Relaxed structures: BN on GeSe

In the stack, the two sheets are strained by up to about 3% to share a cell.

The stack (B13Ge8N13Se8), relaxed in r2SCAN+rVV10:
42
Lattice="8.9345 0 0 -4.3104 7.826 0 0 0 20.02" pbc="T T F"
Ge 2.953 1.217 7.002
Ge -0.359 3.173 7.001
Ge 5.265 5.13 7.002
Ge 1.953 7.086 7.001
Se 5.482 1.718 7.12
Se 2.171 3.674 7.119
Se -1.14 5.631 7.118
Se 4.483 7.587 7.12
Se 2.672 0.742 9.465
Se -0.639 2.699 9.465
Se 4.983 4.655 9.465
Se 1.674 6.613 9.465
Ge 0.141 0.239 9.582
Ge 5.763 2.194 9.582
Ge 2.453 4.149 9.583
Ge -0.86 6.106 9.58
B 0.306 0.168 13.019
N 4.098 0.371 13.02
B 2.724 0.772 13.016
N 6.515 0.973 13.02
B 5.142 1.373 13.016
N -0.002 1.575 13.02
B 7.559 1.975 13.019
N 2.415 2.178 13.023
B 1.042 2.578 13.017
N 4.833 2.78 13.019
B 3.459 3.179 13.018
N -1.685 3.381 13.02
B 5.877 3.783 13.02
N 0.733 3.983 13.02
B -0.64 4.383 13.017
N 3.151 4.586 13.018
B 1.777 4.986 13.021
N 5.569 5.187 13.025
B 4.196 5.588 13.018
N -0.948 5.789 13.025
B -2.322 6.189 13.02
N 1.468 6.39 13.025
B 0.096 6.792 13.023
N 3.886 6.992 13.023
B 2.513 7.392 13.017
N -2.63 7.595 13.019
